Relaxed structures from a DFT study of the etch step Cl2(g) → Cl (on 1 Hf and 1 O) + Cl (on 1 Hf) (Cl2 breaking its Cl-Cl bond) on bare amorphous HfO2

They can include metastable forms and reference structures, such as a clean host or a free molecule. Learned potentials proposed many of the starting structures, and made any amorphous part.

A slab (Cl2H6Hf28O59), relaxed in r2SCAN+rVV10 with the first 49 atoms held:
95
Lattice="11.0452 0 0 -0.3012 10.8186 0 0 0 27.5" pbc="T T F"
H 3.936 6.808 6
O 4.147 7.473 6.655
H 0.503 1.544 7.021
H 2.618 3.776 7.005
O 1.034 0.885 7.479
O 1.971 3.436 7.627
H 6.892 8.544 7.691
O 1.544 9.102 7.869
O 9.528 8.735 8.066
Hf 3.057 7.979 8.209
H 4.377 10.627 8.22
O 2.018 6.307 8.3
O 4.565 9.685 8.312
O 6.901 8.257 8.61
Hf -0.088 9.996 8.559
O 10.165 4.413 8.75
Hf 2.333 1.742 8.914
O 4.261 1.958 8.916
Hf 1.026 4.792 8.981
H 6.879 6.044 8.958
O 9.872 0.572 9.287
O 6.962 5.309 9.578
O 7.571 2.533 9.751
Hf 8.725 8.243 9.782
O 1.72 0.124 9.932
Hf 5.617 9.168 10.042
O 1.548 3.061 10.13
Hf 8.717 4.309 10.109
O 3.958 7.954 10.117
Hf 5.618 2.347 10.356
O 9.403 6.454 10.389
O 10.53 9.066 10.431
O 5.564 0.263 10.567
Hf 8.797 1.012 10.78
O 7.66 9.826 10.836
O 0.983 5.385 10.872
O 5.046 4.194 10.951
O 6.887 7.56 10.973
O 9.74 2.813 11.215
Hf 6.206 5.764 11.69
O 1.466 8.172 11.661
Hf 0.733 10.249 11.7
Hf -0.152 6.857 11.828
Hf 0.517 3.438 11.92
O 7.726 4.499 11.956
O 4.279 2.079 12.061
O 6.846 1.814 12.203
Hf 3.387 7.977 12.179
O 5.192 9.052 12.168
O 9.958 0.181 12.287
O 4.143 6.128 12.338
O 0.999 1.499 12.389
O 2.83 10.184 12.5
Hf 5.116 0.284 12.631
O 10.289 5.047 12.59
Hf 3.973 3.955 12.733
O 9.419 8.087 12.849
Hf 7.378 8.723 12.751
O 2.001 4.188 13.182
O 6.747 6.897 13.415
O 5.719 4.432 13.641
O 6.665 10.442 13.578
Hf 7.401 3.092 13.651
O 0.484 9.906 13.777
O 0.481 6.824 13.889
Hf 10.741 1.035 14.025
O -0.071 3.126 14.2
O 3.061 8.125 14.265
O 8.751 1.66 14.4
O 4.447 0.303 14.507
O 3.752 2.957 14.574
Hf 10.3 5.114 14.571
O 8.331 4.691 14.707
Hf 10.23 8.567 14.803
O 7.919 8.671 14.941
Hf 2.355 10.153 14.889
O 1.549 1.245 15.106
Hf 1.89 3.359 15.09
O 6.267 2.454 15.186
Hf 7.522 6.525 15.208
Hf 1.95 6.795 15.291
Hf 7.639 10.78 15.273
O 9.676 10.447 15.448
O 3.321 5.263 15.585
O 9.535 6.771 15.608
Hf 5.045 4.16 15.806
O 0.831 5.023 15.815
O 0.99 8.44 15.93
Hf 4.927 1.056 16.336
O 6.215 5.721 16.352
O 6.636 0.117 16.696
O 3.101 10.607 16.657
O 4.55 2.837 17.168
Cl 1.155 2.138 17.356
Cl 0.92 3.34 18.997

A slab (Cl2H6Hf28O59), relaxed in r2SCAN+rVV10 with the first 49 atoms held:
95
Lattice="11.0452 0 0 -0.3012 10.8186 0 0 0 27.5" pbc="T T F"
H 3.936 6.808 6
O 4.147 7.473 6.655
H 0.503 1.544 7.021
H 2.618 3.776 7.005
O 1.034 0.885 7.479
O 1.971 3.436 7.627
H 6.892 8.544 7.691
O 1.544 9.102 7.869
O 9.528 8.735 8.066
Hf 3.057 7.979 8.209
H 4.377 10.627 8.22
O 2.018 6.307 8.3
O 4.565 9.685 8.312
O 6.901 8.257 8.61
Hf -0.088 9.996 8.559
O 10.165 4.413 8.75
Hf 2.333 1.742 8.914
O 4.261 1.958 8.916
Hf 1.026 4.792 8.981
H 6.879 6.044 8.958
O 9.872 0.572 9.287
O 6.962 5.309 9.578
O 7.571 2.533 9.751
Hf 8.725 8.243 9.782
O 1.72 0.124 9.932
Hf 5.617 9.168 10.042
O 1.548 3.061 10.13
Hf 8.717 4.309 10.109
O 3.958 7.954 10.117
Hf 5.618 2.347 10.356
O 9.403 6.454 10.389
O 10.53 9.066 10.431
O 5.564 0.263 10.567
Hf 8.797 1.012 10.78
O 7.66 9.826 10.836
O 0.983 5.385 10.872
O 5.046 4.194 10.951
O 6.887 7.56 10.973
O 9.74 2.813 11.215
Hf 6.206 5.764 11.69
O 1.466 8.172 11.661
Hf 0.733 10.249 11.7
Hf -0.152 6.857 11.828
Hf 0.517 3.438 11.92
O 7.726 4.499 11.956
O 4.279 2.079 12.061
O 6.846 1.814 12.203
Hf 3.387 7.977 12.179
O 5.192 9.052 12.168
O 9.977 0.173 12.269
O 4.145 6.128 12.336
O 1.011 1.498 12.375
O 2.834 10.185 12.495
Hf 5.109 0.282 12.634
O 10.292 5.053 12.604
Hf 3.98 3.958 12.726
Hf 7.376 8.732 12.761
O 9.421 8.086 12.859
O 2.011 4.176 13.182
O 6.75 6.904 13.419
Hf 7.405 3.092 13.643
O 5.721 4.436 13.642
O 6.659 10.445 13.606
O 0.486 9.905 13.779
O 0.49 6.804 13.902
Hf 10.758 1.033 14.014
O -0.065 3.122 14.152
O 8.763 1.658 14.336
O 3.054 8.132 14.265
O 4.433 0.305 14.512
O 3.766 2.958 14.56
Hf 10.306 5.092 14.591
O 8.332 4.698 14.69
Hf 10.23 8.566 14.805
Hf 2.332 10.173 14.905
Hf 1.893 3.31 15.046
O 7.923 8.682 14.958
O 1.543 1.272 15.114
O 6.273 2.444 15.183
Hf 7.535 6.531 15.21
Hf 7.955 0.004 15.292
Hf 1.962 6.8 15.289
O 9.675 10.451 15.428
O 3.361 5.309 15.557
O 9.547 6.763 15.616
Hf 5.047 4.181 15.789
O 0.859 4.957 15.835
O 0.993 8.446 15.931
Hf 4.896 1.074 16.33
O 6.239 5.714 16.358
O 6.613 0.126 16.741
O 3.09 10.623 16.671
O 4.486 2.856 17.139
Cl 9.979 3.122 17.388
Cl 8.415 1.798 17.474
